Relaxed point defects in Sc2Ta3Ge4 (Pnma)

Each is one defect in a periodic cell, named by the atoms that it adds and removes. Nearby atoms may have rearranged, and its site needn't be the most stable one. Unless it was free, the lattice is the bulk crystal's, which may come from another functional.

One Sc vacancy (Ge32Sc15Ta24), relaxed in r2SCAN:
71
Lattice="-6.8135 0 6.975 0 0 13.9499 0 13.205 27.8999" pbc="T T T"
Ge -1.203 0.54 3.304
Ge -4.665 0.511 7.206
Ge -0.29 3.236 7.728
Ta -2.389 1.678 8.204
Ge -1.235 0.531 10.213
Ta -1.142 3.302 10.381
Sc -3.475 1.245 11.686
Sc -0.053 1.244 12.71
Sc -0.058 5.349 12.722
Ge -2.104 3.293 12.918
Ta -4.536 3.3 14.042
Ge -4.788 0.568 14.08
Ge -0.301 3.294 14.719
Ta -2.332 4.951 15.148
Ta -2.342 1.654 15.172
Ta -5.704 1.659 16.238
Ge -3.699 3.323 16.667
Ge -1.246 6.086 17.204
Ta -1.138 3.319 17.339
Ge -5.503 3.294 18.473
Ta -1.054 8.274 18.642
Sc -3.437 1.244 18.662
Sc -3.456 5.348 18.689
Sc -0.043 5.331 19.693
Ge -2.059 3.256 19.888
Ge -2.144 7.123 20.685
Ta -4.541 3.305 21.011
Ge -4.653 6.078 21.169
Ta -2.322 4.929 22.108
Ta -5.729 1.671 23.201
Ta -5.757 4.942 23.209
Sc -3.342 7.849 23.178
Ge -1.293 9.914 23.377
Ge -3.727 3.336 23.675
Ge -1.264 6.075 24.178
Ge -5.555 7.113 24.657
Ge -3.101 9.894 25.183
Ge -5.594 3.15 25.512
Ta -1.058 8.264 25.61
Ta -1.07 11.548 25.618
Sc -3.477 5.348 25.653
Ta -4.473 8.266 26.703
Ge -2.156 7.128 27.659
Ta -2.26 9.904 27.817
Ge -4.658 6.074 28.143
Ge -4.702 9.912 28.935
Sc -6.751 7.852 29.13
Ta -5.771 4.937 30.183
Sc -3.345 7.854 30.156
Sc -3.34 11.972 30.154
Ge -1.294 9.913 30.356
Ta -5.67 9.9 31.47
Ge -5.556 7.111 31.629
Ge -3.107 9.908 32.16
Ta -1.079 11.553 32.594
Ta -4.467 8.262 33.674
Ta -4.483 11.535 33.677
Ge -6.516 9.9 34.103
Ge -2.194 12.691 34.639
Ta -2.265 9.902 34.795
Ge -4.708 9.899 35.91
Sc -6.753 7.845 36.111
Sc -6.756 11.961 36.099
Sc -3.367 11.953 37.146
Ta -5.666 9.902 38.445
Ge -5.578 12.695 38.617
Ta -4.45 11.544 40.635
Ge -6.506 9.921 41.077
Ge -2.175 12.698 41.618
Sc -6.769 11.981 43.06
Ge -5.552 12.681 45.576

One Ta vacancy (Ge32Sc16Ta23), relaxed in r2SCAN:
71
Lattice="-6.8135 0 6.975 0 0 13.9499 0 13.205 27.8999" pbc="T T T"
Ge -1.224 0.539 3.227
Sc -0.075 1.245 5.767
Ge -4.613 0.582 7.319
Ge -0.285 3.314 7.746
Ta -2.3 1.674 8.146
Ge -1.258 0.514 10.214
Ta -1.153 3.296 10.393
Sc -3.419 1.279 11.748
Sc -0.024 1.232 12.702
Sc -0.062 5.338 12.747
Ge -2.057 3.31 12.966
Ta -4.542 3.303 14.029
Ge -4.674 0.51 14.197
Ge -0.209 3.066 14.854
Ta -2.316 4.919 15.144
Ta -2.392 1.648 15.168
Ta -5.747 1.665 16.241
Ge -3.711 3.313 16.675
Ge -1.246 6.064 17.2
Ta -1.165 3.302 17.368
Ge -5.51 3.302 18.479
Ta -1.069 8.258 18.631
Sc -3.447 1.232 18.659
Sc -3.469 5.382 18.67
Sc -0.043 5.364 19.695
Ge -2.11 3.322 19.883
Ge -2.151 7.122 20.693
Ta -4.522 3.282 21.006
Ge -4.648 6.05 21.179
Ta -2.328 4.937 22.15
Ta -5.78 4.865 23.207
Sc -3.341 7.838 23.191
Ge -1.298 9.894 23.379
Ge -3.753 3.23 23.6
Ge -1.25 6.074 24.201
Ge -5.57 7.104 24.643
Ge -3.112 9.911 25.188
Ge -5.523 3.257 25.426
Sc -3.471 5.312 25.638
Ta -1.068 8.265 25.616
Ta -1.058 11.538 25.605
Ta -4.474 8.267 26.691
Ge -2.166 7.115 27.661
Ta -2.275 9.902 27.816
Ge -4.631 6.077 28.143
Ge -4.712 9.915 28.924
Sc -6.752 7.844 29.134
Ta -5.748 4.944 30.191
Sc -3.352 7.854 30.16
Sc -3.349 11.951 30.166
Ge -1.308 9.885 30.352
Ta -5.674 9.906 31.475
Ge -5.565 7.127 31.633
Ge -3.112 9.922 32.186
Ta -1.04 11.563 32.559
Ta -4.473 8.255 33.693
Ta -4.512 11.561 33.733
Ge -6.525 9.89 34.111
Ge -2.172 12.677 34.613
Ta -2.27 9.908 34.798
Ge -4.712 9.88 35.917
Sc -6.767 7.825 36.104
Sc -6.775 11.913 36.102
Sc -3.339 11.94 37.12
Ta -5.678 9.891 38.439
Ge -5.573 12.715 38.498
Ta -4.513 11.572 40.605
Ge -6.526 9.909 41.071
Ge -2.162 12.684 41.599
Sc -6.767 11.957 43.073
Ge -5.563 12.684 45.593

One Ge vacancy (Ge31Sc16Ta24), relaxed in r2SCAN:
71
Lattice="-6.8135 0 6.975 0 0 13.9499 0 13.205 27.8999" pbc="T T T"
Ge -1.258 0.525 3.24
Sc -0.062 1.215 5.72
Ge -4.618 0.54 7.221
Ta -2.271 1.73 8.15
Ge -1.263 0.531 10.218
Ta -1.132 3.301 10.396
Sc -3.469 1.239 11.697
Sc -0.06 1.237 12.729
Sc -0.06 5.365 12.729
Ge -2.125 3.301 12.917
Ta -4.571 3.301 14.065
Ge -4.69 0.552 14.195
Ge -0.299 3.301 14.724
Ta -2.352 1.671 15.14
Ta -2.352 4.932 15.14
Ta -5.813 1.756 16.22
Ta -5.813 4.847 16.22
Ge -3.709 3.301 16.676
Ge -1.258 6.078 17.19
Ta -1.149 3.301 17.356
Ge -5.517 3.301 18.509
Ta -1.061 8.262 18.63
Sc -3.438 1.303 18.693
Sc -3.438 5.299 18.693
Sc -0.062 5.387 19.67
Ge -1.949 3.301 19.99
Ge -2.165 7.12 20.683
Ta -4.534 3.301 21.01
Ge -4.618 6.062 21.171
Ta -2.271 4.872 22.099
Ta -5.749 1.667 23.213
Ta -5.749 4.935 23.213
Sc -3.344 7.849 23.175
Ge -1.296 9.904 23.377
Ge -3.698 3.301 23.644
Ge -1.263 6.072 24.168
Ge -5.562 7.126 24.645
Ge -3.107 9.904 25.194
Ge -5.523 3.301 25.468
Sc -3.469 5.364 25.647
Ta -1.06 8.253 25.605
Ta -1.06 11.555 25.605
Ta -4.486 8.255 26.712
Ge -2.168 7.123 27.655
Ta -2.268 9.904 27.814
Ge -4.69 6.05 28.145
Ge -4.714 9.904 28.935
Sc -6.766 7.833 29.124
Sc -3.353 7.846 30.149
Sc -3.353 11.962 30.149
Ge -1.3 9.904 30.346
Ta -5.672 9.904 31.467
Ge -5.562 7.081 31.606
Ge -3.11 9.904 32.161
Ta -1.061 11.545 32.58
Ta -4.481 8.253 33.662
Ta -4.481 11.554 33.662
Ge -6.517 9.904 34.092
Ge -2.165 12.688 34.633
Ta -2.269 9.904 34.79
Ge -4.708 9.904 35.902
Sc -6.753 7.845 36.095
Sc -6.753 11.962 36.095
Sc -3.344 11.959 37.125
Ta -5.67 9.904 38.445
Ge -5.562 12.682 38.595
Ta -4.486 11.553 40.662
Ge -6.522 9.904 41.079
Ge -2.168 12.685 41.605
Sc -6.766 11.975 43.074
Ge -5.562 12.726 45.556
